Relaxed surfaces of CaGeO3 (I41/a)

Miller indices refer to the conventional cell with roughly a = 12.5 Å, c = 12.4 Å. A slab's termination, or an adsorbate's site, needn't be the most stable one. Unless it was free, the lattice is the bulk crystal's, which may come from another functional.

A (211) slab (32 Ca, 32 Ge and 96 O atoms), relaxed in r2SCAN with the first 66 atoms held:
160
Lattice="10.7971 0 0 -0.1796 17.5939 0 0 0 27.1631" pbc="T T F"
O 3.108 0.237 11.49
O 8.542 8.625 11.478
Ca 0.999 1.216 11.833
O 1.438 6.252 11.832
Ca 6.342 7.849 11.771
Ge 6.238 16.629 11.781
O 7.984 16.842 11.816
Ge 1.076 10.081 11.888
O 6.891 2.929 12.066
O 8.855 4.801 12.141
O 2.829 9.659 12.121
O 9.622 1.909 12.299
O 3.464 4.484 12.257
O 0.551 14.062 12.406
O 0.879 3.683 12.51
O 6.242 5.524 12.482
O 2.884 12.674 12.61
O 4.155 7.342 12.708
O 5.697 12.419 12.665
O 8.491 14.118 12.834
Ge 9.911 3.518 12.876
Ca 9.851 12.21 13.031
Ca 4.483 14.456 13.046
O 0.021 16.669 12.953
Ge 4.559 5.642 13.056
O 5.236 9.788 13.193
O 0.144 10.177 13.345
O 5.475 16.563 13.364
O 4.666 2.235 13.473
O 10.196 6.991 13.466
Ge 1.099 6.677 13.566
Ge 0.908 15.35 13.638
Ca 3.719 0.148 13.693
Ca 9.117 0.148 13.693
Ge 6.35 2.541 13.748
Ge 3.629 8.945 13.693
Ca 9.028 8.945 13.693
Ge 6.159 11.213 13.821
O 7.859 10.899 13.92
O 2.591 15.655 13.914
O 1.783 1.327 14.022
O 7.114 7.713 14.041
O 2.022 8.102 14.193
Ca 2.775 3.434 14.341
Ge 2.699 12.249 14.331
O 7.236 1.221 14.433
Ca 8.204 5.68 14.356
Ge 8.144 14.373 14.51
O 9.564 3.772 14.553
O 1.561 5.472 14.721
O 3.103 10.548 14.679
O 4.374 5.216 14.777
O 1.016 12.366 14.905
O 6.379 14.207 14.877
O 6.707 3.828 14.981
O 3.794 13.406 15.13
O 8.433 15.981 15.088
O 9.2 13.089 15.246
O 4.429 8.231 15.266
O 0.367 14.961 15.321
Ge 6.181 7.81 15.499
O 10.071 1.048 15.571
Ge 1.02 1.262 15.606
Ca 0.915 10.041 15.616
O 5.82 11.639 15.555
Ca 6.259 16.674 15.554
O 7.629 7.048 7.433
O 1.796 3.562 7.604
O 4.528 6.134 7.723
O 9.486 4.605 7.906
O 1.534 0.87 8.033
Ge 7.955 15.159 7.96
Ca 1.196 5.497 8.058
O 0.929 11.208 8.134
Ca 5.811 7.997 8.17
O 6.248 15.647 8.235
Ge 8.684 6.187 8.428
Ca 5.327 0.052 8.471
Ca 10.694 9.183 8.539
Ge 2.463 2.361 8.595
O 4.118 1.901 8.689
O 10.239 7.025 8.683
O 9.176 17.201 8.815
Ge 0.096 0.359 8.854
O 8.866 10.187 8.884
O 3.388 16.407 8.925
Ca 9.906 12.432 9.166
Ge 2.2 11.27 9.274
Ca 4.532 14.567 9.299
Ge 9.82 3.633 9.36
Ge 4.589 5.602 9.353
O 3.209 9.869 9.379
O 8.399 14.204 9.471
O 10.372 1.966 9.56
O 2.797 5.487 9.799
O 3.211 12.629 9.836
O 8.184 3.378 9.937
O 0.638 13.877 9.891
O 5.603 4.339 10.097
O 0.239 4.693 10.089
O 7.913 6.018 10.081
O 4.99 7.172 10.101
O 0.707 16.99 10.191
O 6.371 9.901 10.314
O 2.27 2.842 10.406
Ge 2.484 16.588 10.381
Ge 8.128 10.051 10.471
O 5.998 0.363 10.643
Ca 8.194 1.204 10.631
Ca 2.844 7.819 10.665
O 0.65 8.844 10.712
O 1.116 11.539 10.877
Ca 4.581 2.278 11.041
Ca 9.803 15.445 11.044
Ge 7.24 4.51 11.108
Ca 9.978 6.835 11.137
O 8.731 11.599 11.109
O 2.857 14.991 11.126
O 5.74 15.047 11.13
Ge 1.863 4.521 11.162
Ca 4.516 10.975 11.21
Ge 1.794 13.504 11.17
Ca 7.238 13.345 11.259
O 9.712 8.948 15.849
O 4.395 0.106 15.888
Ca 8.236 2.309 16.109
Ge 5.318 4.666 16.176
Ca 0.098 4.799 16.207
O 6.378 6.15 16.16
Ca 2.852 6.756 16.248
O 1.442 2.868 16.33
O 4.62 2.962 16.29
O 9.159 6.108 16.323
Ge 0.044 13.231 16.32
Ge 5.337 13.383 16.319
Ca 8.254 10.894 16.447
Ca 2.791 15.66 16.367
O 1.284 17.464 16.548
O 6.597 9.102 16.557
Ca 10.011 16.486 16.733
Ca 4.576 10.235 16.812
O 4.952 15.035 16.8
O 10.385 11.591 16.86
O 0.803 7.02 16.98
Ge 9.898 7.576 16.975
O 6.722 1.129 17.128
Ge 5.002 1.273 17.062
O 1.663 13.578 17.214
O 2.392 10.659 17.331
O 4.079 5.211 17.363
O 7.079 13.062 17.364
O 4.382 12.41 17.576
O 9.848 14.255 17.575
Ge 8.105 14.393 17.702
O 7.838 16.034 17.847
Ca 3.052 3.267 18.008
Ge 2.609 12.271 18.008
O 4.062 1.478 18.478
O 9.304 8.098 18.511
O 2.456 12.373 19.715
